Relaxed crystal structures

PrTeI (Pmmn), relaxed in HSE06+D3:
{"group": "Pmmn", "origin": 2, "cell": {"a": 4.464, "b": 6.241, "c": 8.473}, "sites": [["Pr", "2a", 0.25, 0.25, 0.1461], ["Te", "2b", 0.25, 0.75, 0.119], ["I", "2b", 0.25, 0.75, 0.5971]]}
